Relaxed structures from a DFT study of these cases:
- the reaction Ru(tmm)(CO)3 → Ru(tmm)(CO)2* + CO (Ru(tmm)(CO)3 = tricarbonyl(trimethylenemethane)ruthenium) on wurtzite CoO(0001) with 5.7 bridging OH per nm² (a model of cobalt's native oxide)
- tricarbonyl(trimethylenemethane)ruthenium adsorbed on wurtzite CoO(0001) with 5.7 bridging OH per nm² (a model of cobalt's native oxide)
- the reaction O-H* + Ru(tmm)(CO)3 → O-Ru(CO)3(tmm·H)* (Ru(tmm)(CO)3 = tricarbonyl(trimethylenemethane)ruthenium) on wurtzite CoO(0001) with 5.7 bridging OH per nm² (a model of cobalt's native oxide)
- the reaction Ru(tmm)(CO)3 → C7H5O3Ru* + H* (by C-H scission, and then H2O leaves to the gas, taking the surface's OH with it; Ru(tmm)(CO)3 = tricarbonyl(trimethylenemethane)ruthenium) on wurtzite CoO(0001) with 5.7 bridging OH per nm² (a model of cobalt's native oxide)

They can include metastable forms and reference structures, such as a clean host or a free molecule. Learned potentials proposed many of the starting structures, and made any amorphous part.

A slab (C7Co48H22O59Ru), relaxed in r2SCAN+rVV10 with the first 40 atoms held:
137
Lattice="12.7368 0 0 -6.3684 11.0304 0 0 0 30" pbc="T T F"
H 1.754 0.906 6.001
H 8.122 0.905 6.001
H 0.161 3.662 6
H 6.529 3.664 6.001
H -1.429 6.42 6.001
H 4.937 6.42 6.001
H -3.023 9.176 6.001
H 3.343 9.178 6.001
O 1.616 0.842 6.953
O 7.983 0.842 6.953
O 4.662 0.851 7.036
O 11.029 0.853 7.035
O 0.023 3.598 6.952
O 3.07 3.609 7.035
O 6.391 3.6 6.953
O 9.437 3.61 7.036
O -1.568 6.356 6.953
O 1.477 6.366 7.036
O 4.799 6.357 6.953
O 7.845 6.368 7.035
O -3.161 9.113 6.953
O -0.115 9.124 7.035
O 3.206 9.114 6.953
O 6.253 9.126 7.036
Co -0.131 1.685 7.573
Co 6.238 1.686 7.574
Co -1.722 4.443 7.574
Co 4.645 4.444 7.574
Co -3.314 7.199 7.574
Co 3.053 7.201 7.574
Co -4.906 9.958 7.574
Co 1.46 9.959 7.574
Co 3.228 1.888 7.74
Co 9.595 1.89 7.74
Co 1.635 4.645 7.739
Co 8.002 4.647 7.74
Co 0.044 7.403 7.741
Co 6.411 7.405 7.74
Co -1.55 10.16 7.74
Co 4.818 10.162 7.739
O 6.366 1.752 9.529
O -0.078 1.908 9.504
O 4.752 4.531 9.513
O -1.673 4.656 9.509
O 3.157 7.297 9.512
O -3.274 7.399 9.515
O 1.561 10.111 9.54
O -4.861 10.167 9.512
O 3.233 1.793 9.694
O 9.529 1.897 9.708
O 1.645 4.554 9.703
O 7.936 4.676 9.692
O 0.062 7.317 9.704
O 6.352 7.424 9.699
O -1.545 10.036 9.694
O 4.761 10.173 9.692
Co 1.51 0.983 10.135
Co 6.356 3.612 10.109
Co 4.759 6.382 10.127
Co -1.663 6.501 10.134
Co -3.271 9.244 10.144
Co 3.155 9.15 10.116
Co -0.078 3.746 10.152
Co 7.958 0.891 10.276
Co 4.814 0.85 10.351
Co 11.136 0.998 10.365
Co 3.226 3.628 10.385
Co 9.529 3.754 10.363
Co 1.643 6.39 10.397
Co 7.935 6.517 10.396
Co 0.054 9.152 10.394
Co 6.35 9.271 10.382
O 1.423 1.07 12.046
O 6.457 3.427 12.019
O 4.849 6.181 12.031
O -1.747 6.606 12.046
O 3.216 8.935 12.016
O -0.177 3.836 12.065
O -3.366 9.332 12.059
O 8.091 0.829 12.245
O 4.829 0.729 12.333
O 11.143 1.007 12.334
O 9.467 3.852 12.328
O 3.298 3.528 12.379
O 1.701 6.293 12.392
O 7.883 6.582 12.4
O 0.139 9.079 12.396
O 6.318 9.317 12.378
Co 6.455 1.669 12.8
Co 4.964 4.425 12.793
Co 7.779 4.669 12.823
Co 3.369 7.196 12.842
Co 4.599 10.145 12.827
Co 3.14 1.631 12.88
Co -0.039 2.053 12.863
Co 1.566 4.395 12.875
Co -1.653 4.826 12.854
Co -0.018 7.165 12.885
Co 6.173 7.422 12.877
Co -3.228 7.559 12.857
Co -1.622 9.878 12.869
Co 1.799 10.003 12.863
Co -4.823 10.331 12.856
Co 9.55 1.96 13.033
O 2.515 0.343 14.248
O 0.969 3.093 14.231
O -0.668 5.864 14.241
O 4.742 7.482 14.249
O -2.241 8.595 14.239
O 3.212 10.208 14.238
O 6.335 4.669 14.27
O 6.584 2.114 14.795
H 1.541 2.61 14.838
H 6.47 3.108 14.82
H 4.597 8.233 14.836
H -3.268 10.898 14.846
H 3.17 10.975 14.823
C 9.702 2.615 14.919
H -0.109 5.374 14.854
H 6.19 5.396 14.887
H -1.666 8.122 14.85
H 9.236 3.611 14.995
H 7.494 1.964 15.121
H 11.368 0.496 15.328
C 10.876 2.576 15.752
C 11.424 1.289 16.065
H -0.462 1.236 16.735
H -2.299 4.455 16.745
O 1.392 10.307 16.838
C 8.431 0.205 16.897
C -1.814 3.492 16.851
Ru 9.494 1.79 17.104
H -0.969 3.457 17.531
C 8.029 2.913 17.596
O 7.183 3.64 17.859
C 10.093 1.359 18.861
O 10.485 1.121 19.908

A slab (C6Co48H22O58Ru), relaxed in r2SCAN+rVV10 with the first 40 atoms held:
135
Lattice="12.7368 0 0 -6.3684 11.0304 0 0 0 30" pbc="T T F"
H 1.754 0.906 6.001
H 8.122 0.905 6.001
H 0.161 3.662 6
H 6.529 3.664 6.001
H -1.429 6.42 6.001
H 4.937 6.42 6.001
H -3.023 9.176 6.001
H 3.343 9.178 6.001
O 1.616 0.842 6.953
O 7.983 0.842 6.953
O 4.662 0.851 7.036
O 11.029 0.853 7.035
O 0.023 3.598 6.952
O 3.07 3.609 7.035
O 6.391 3.6 6.953
O 9.437 3.61 7.036
O -1.568 6.356 6.953
O 1.477 6.366 7.036
O 4.799 6.357 6.953
O 7.845 6.368 7.035
O -3.161 9.113 6.953
O -0.115 9.124 7.035
O 3.206 9.114 6.953
O 6.253 9.126 7.036
Co -0.131 1.685 7.573
Co 6.238 1.686 7.574
Co -1.722 4.443 7.574
Co 4.645 4.444 7.574
Co -3.314 7.199 7.574
Co 3.053 7.201 7.574
Co -4.906 9.958 7.574
Co 1.46 9.959 7.574
Co 3.228 1.888 7.74
Co 9.595 1.89 7.74
Co 1.635 4.645 7.739
Co 8.002 4.647 7.74
Co 0.044 7.403 7.741
Co 6.411 7.405 7.74
Co -1.55 10.16 7.74
Co 4.818 10.162 7.739
O 6.35 1.78 9.515
O -0.075 1.903 9.508
O 4.753 4.545 9.52
O -1.677 4.661 9.509
O 3.166 7.284 9.518
O -3.269 7.422 9.511
O 1.571 10.049 9.515
O -4.852 10.177 9.512
O 3.248 1.799 9.704
O 9.531 1.918 9.698
O 1.659 4.555 9.701
O 7.944 4.681 9.699
O 0.062 7.314 9.703
O 6.35 7.428 9.706
O -1.524 10.07 9.705
O 4.769 10.194 9.699
Co 7.947 0.863 10.141
Co 1.525 0.994 10.142
Co 6.356 3.628 10.133
Co -0.069 3.753 10.123
Co -1.665 6.51 10.13
Co 3.176 9.137 10.116
Co -3.25 9.267 10.14
Co 4.764 6.38 10.162
Co 4.832 0.876 10.4
Co 11.128 1.02 10.369
Co 3.238 3.633 10.406
Co 9.532 3.768 10.378
Co 1.639 6.388 10.399
Co 7.947 6.527 10.387
Co 0.056 9.146 10.41
Co 6.36 9.282 10.379
O 8.042 0.653 12.044
O 6.444 3.433 12.034
O -0.158 3.849 12.031
O -1.757 6.604 12.041
O 3.286 8.938 12.019
O 1.431 1.092 12.057
O 4.861 6.194 12.083
O -3.334 9.366 12.055
O 4.898 0.791 12.397
O 11.081 1.102 12.365
O 3.308 3.551 12.401
O 9.488 3.821 12.371
O 1.695 6.301 12.396
O 7.918 6.591 12.388
O 0.137 9.055 12.406
O 6.317 9.345 12.376
Co 6.57 1.683 12.848
Co -0.04 2.081 12.846
Co -1.64 4.816 12.822
Co 3.355 7.187 12.84
Co 6.209 7.423 12.845
Co 4.608 10.224 12.779
Co -4.807 10.346 12.848
Co 3.167 1.653 12.899
Co 9.36 1.914 12.866
Co 1.569 4.402 12.889
Co 4.982 4.434 12.886
Co 7.79 4.672 12.859
Co -0.04 7.155 12.917
Co -3.208 7.594 12.856
Co -1.592 9.923 12.883
Co 1.817 9.938 12.855
O 2.536 0.34 14.239
O 0.903 3.123 14.236
O -0.705 5.824 14.229
O -2.219 8.625 14.242
O 3.245 10.217 14.243
O 7.945 1.982 14.253
O 6.403 4.706 14.261
O 4.776 7.692 14.27
H 4.594 8.599 14.566
H 7.797 2.748 14.82
H -0.14 5.345 14.845
H -3.257 10.894 14.847
H 1.493 2.697 14.867
H -1.64 8.163 14.859
H 3.129 10.944 14.864
H 6.271 5.369 14.951
O 3.446 3.695 15.624
C 3.597 4.843 15.596
O 1.067 7.788 15.592
C 2.122 7.323 15.688
Ru 3.849 6.66 16.01
H 6.629 6.936 16.673
H 5.248 8.974 16.897
C 5.809 6.361 17.095
C 4.465 8.365 17.337
H 6.034 5.34 17.379
C 4.79 7.061 17.808
H 3.639 8.898 17.79
C 3.638 6.256 18.131
H 3.793 5.22 18.409
H 2.786 6.738 18.594

A slab (C7Co48H22O59Ru), relaxed in r2SCAN+rVV10 with the first 40 atoms held:
137
Lattice="12.7368 0 0 -6.3684 11.0304 0 0 0 30" pbc="T T F"
H 1.754 0.906 6
H 8.122 0.905 6.001
H 0.161 3.662 6
H 6.529 3.664 6.001
H -1.429 6.42 6.001
H 4.937 6.42 6
H -3.023 9.176 6.001
H 3.343 9.177 6.001
O 1.616 0.841 6.953
O 7.983 0.842 6.953
O 4.662 0.851 7.036
O 11.029 0.853 7.035
O 0.023 3.599 6.952
O 3.07 3.609 7.035
O 6.391 3.6 6.953
O 9.437 3.61 7.036
O -1.568 6.356 6.953
O 1.477 6.366 7.035
O 4.799 6.357 6.953
O 7.845 6.368 7.035
O -3.161 9.113 6.953
O -0.115 9.124 7.035
O 3.206 9.114 6.953
O 6.253 9.125 7.036
Co -0.131 1.685 7.573
Co 6.237 1.686 7.574
Co -1.722 4.443 7.574
Co 4.645 4.444 7.575
Co -3.314 7.199 7.574
Co 3.053 7.201 7.575
Co -4.906 9.958 7.574
Co 1.461 9.959 7.574
Co 3.227 1.888 7.74
Co 9.595 1.89 7.74
Co 1.635 4.645 7.739
Co 8.002 4.647 7.74
Co 0.044 7.403 7.741
Co 6.411 7.405 7.74
Co -1.549 10.16 7.74
Co 4.818 10.162 7.739
O 6.344 1.769 9.518
O -0.101 1.911 9.509
O 4.785 4.516 9.525
O -1.655 4.675 9.502
O 3.177 7.298 9.514
O -3.264 7.411 9.51
O 1.566 10.094 9.529
O -4.871 10.176 9.51
O 3.219 1.801 9.692
O 9.508 1.897 9.709
O 1.672 4.552 9.702
O 7.914 4.666 9.702
O 0.077 7.311 9.702
O 6.338 7.439 9.697
O -1.543 10.04 9.691
O 4.756 10.194 9.698
Co 1.499 0.994 10.131
Co -0.059 3.756 10.131
Co 4.768 6.364 10.143
Co -1.655 6.518 10.137
Co 3.161 9.15 10.125
Co -3.274 9.259 10.135
Co 7.911 0.883 10.247
Co 6.358 3.581 10.215
Co 4.807 0.862 10.348
Co 9.54 3.771 10.318
Co 11.115 1.011 10.38
Co 3.254 3.629 10.403
Co 1.661 6.389 10.393
Co 7.932 6.529 10.355
Co 0.056 9.15 10.384
Co 6.341 9.286 10.387
O 1.404 1.096 12.042
O -0.137 3.871 12.044
O 4.871 6.148 12.049
O -1.737 6.641 12.05
O 3.238 8.953 12.028
O -3.386 9.358 12.047
O 6.529 3.318 12.123
O 7.987 0.762 12.183
O 4.835 0.746 12.3
O 9.528 3.905 12.298
O 7.889 6.635 12.35
O 11.077 1.084 12.381
O 3.35 3.536 12.402
O 1.733 6.297 12.389
O 0.133 9.069 12.383
O 6.287 9.357 12.382
Co 7.807 4.723 12.725
Co 9.389 2.003 12.78
Co -0.049 2.095 12.843
Co 5.052 4.394 12.848
Co -1.602 4.864 12.832
Co 3.399 7.2 12.834
Co -3.229 7.592 12.849
Co -1.626 9.893 12.826
Co 3.158 1.626 12.854
Co 1.614 4.394 12.867
Co 0.011 7.172 12.871
Co 6.173 7.444 12.854
Co 1.785 9.987 12.864
Co 4.577 10.197 12.856
Co -4.842 10.356 12.851
Co 6.44 1.589 13.132
O 2.492 0.368 14.236
O 0.945 3.122 14.233
O 6.475 4.741 14.24
O -0.624 5.878 14.232
O 4.765 7.501 14.248
O -2.243 8.624 14.227
O 3.18 10.191 14.265
O 8.26 2.391 14.406
H 7.781 3.24 14.438
H 1.501 2.612 14.833
H -0.041 5.379 14.816
H 6.37 5.516 14.805
H -1.669 8.134 14.826
H 4.619 8.271 14.809
H -3.296 10.927 14.845
H 5.499 0.079 14.902
H 3.071 10.88 14.93
C 5.736 1.132 15.084
H 4.849 1.772 15.066
O 11.635 1.175 15.876
C 10.568 1.556 16.038
H 1.318 10.519 16.015
C 6.534 1.307 16.241
C 9.272 4.104 16.407
O 9.491 5.224 16.405
Ru 8.809 2.234 16.46
H 6.132 3.413 16.524
C 7.554 0.369 16.639
C 6.661 2.561 16.942
H 7.619 0.146 17.7
H 6.624 2.513 18.026
C 9.152 2.09 18.284
O 9.338 2.004 19.411

A slab (C7Co48H20O58Ru), relaxed in r2SCAN+rVV10 with the first 40 atoms held:
134
Lattice="12.7368 0 0 -6.3684 11.0304 0 0 0 30" pbc="T T F"
H 1.754 0.906 6.001
H 8.122 0.905 6.001
H 0.161 3.662 6
H 6.529 3.664 6.001
H -1.429 6.42 6.001
H 4.937 6.42 6.001
H -3.023 9.176 6.001
H 3.343 9.178 6.001
O 1.616 0.842 6.953
O 7.983 0.842 6.953
O 4.662 0.851 7.036
O 11.029 0.853 7.035
O 0.023 3.598 6.952
O 3.07 3.609 7.035
O 6.391 3.6 6.953
O 9.437 3.61 7.036
O -1.568 6.356 6.953
O 1.477 6.366 7.036
O 4.799 6.357 6.953
O 7.845 6.368 7.035
O -3.161 9.113 6.953
O -0.115 9.124 7.035
O 3.206 9.114 6.953
O 6.253 9.126 7.036
Co -0.131 1.685 7.573
Co 6.238 1.686 7.574
Co -1.722 4.443 7.574
Co 4.645 4.444 7.574
Co -3.314 7.199 7.574
Co 3.053 7.201 7.574
Co -4.906 9.958 7.574
Co 1.46 9.959 7.574
Co 3.228 1.888 7.74
Co 9.595 1.89 7.74
Co 1.635 4.645 7.739
Co 8.002 4.647 7.74
Co 0.044 7.403 7.741
Co 6.411 7.405 7.74
Co -1.55 10.16 7.74
Co 4.818 10.162 7.739
O 6.363 1.759 9.524
O -0.085 1.91 9.505
O 4.746 4.525 9.515
O -1.664 4.664 9.503
O 3.156 7.305 9.509
O -3.278 7.395 9.516
O 1.556 10.139 9.546
O -4.865 10.163 9.514
O 3.22 1.789 9.699
O 9.533 1.893 9.707
O 1.646 4.556 9.703
O 7.912 4.675 9.685
O 0.065 7.335 9.704
O 6.346 7.42 9.697
O -1.553 10.034 9.698
O 4.762 10.173 9.69
Co 1.495 0.978 10.142
Co 6.343 3.62 10.136
Co 4.753 6.379 10.126
Co -1.658 6.508 10.131
Co 3.148 9.161 10.106
Co -0.076 3.748 10.158
Co -3.279 9.236 10.15
Co 4.8 0.845 10.332
Co 7.959 0.915 10.293
Co 9.523 3.762 10.327
Co 11.137 0.993 10.374
Co 3.223 3.627 10.394
Co 1.642 6.396 10.393
Co 7.927 6.511 10.396
Co 0.057 9.168 10.403
Co 6.345 9.265 10.386
O 6.474 3.367 12.043
O 4.824 6.153 12.023
O -1.731 6.614 12.041
O 3.191 8.952 12.002
O 1.392 1.058 12.053
O -0.172 3.827 12.071
O -3.373 9.316 12.066
O 8.165 0.9 12.301
O 11.141 0.987 12.342
O 9.46 3.911 12.27
O 4.776 0.703 12.37
O 3.304 3.519 12.386
O 1.693 6.289 12.384
O 7.877 6.567 12.391
O 0.143 9.101 12.406
O 6.302 9.293 12.378
Co 6.425 1.547 12.506
Co 4.974 4.412 12.836
Co 3.356 7.203 12.823
Co -3.237 7.532 12.85
Co 4.587 10.133 12.841
Co 3.083 1.637 12.904
Co -0.06 2.046 12.89
Co 1.569 4.389 12.873
Co 7.782 4.657 12.877
Co -1.645 4.832 12.857
Co -0.013 7.175 12.886
Co 6.157 7.385 12.88
Co -1.637 9.841 12.894
Co 1.804 10.033 12.881
Co -4.843 10.309 12.854
Co 9.627 2.073 13.052
O 0.973 3.086 14.236
O 6.337 4.714 14.213
O -0.659 5.876 14.244
O 4.715 7.482 14.232
O -2.255 8.55 14.249
O 2.492 0.312 14.251
O 3.214 10.092 14.269
C 9.946 2.885 14.846
H 4.555 8.247 14.798
H -3.288 10.862 14.844
H 1.527 2.623 14.874
H 9.647 3.945 14.883
H -0.1 5.384 14.856
H 6.213 5.401 14.876
H -1.683 8.066 14.855
H 3.181 10.749 14.974
O 6.889 0.249 15.385
H 11.144 0.519 15.39
C 7.722 0.851 15.907
C 10.828 2.587 15.939
C 11.056 1.203 16.226
Ru 8.996 1.993 16.75
C 7.718 3.384 17.031
H -2.316 4.437 16.999
H 11.642 0.942 17.1
C 10.701 3.396 17.115
O 7.003 4.256 17.227
H -1.435 3.159 17.987
C 8.932 1.235 18.502
O 8.931 0.787 19.556
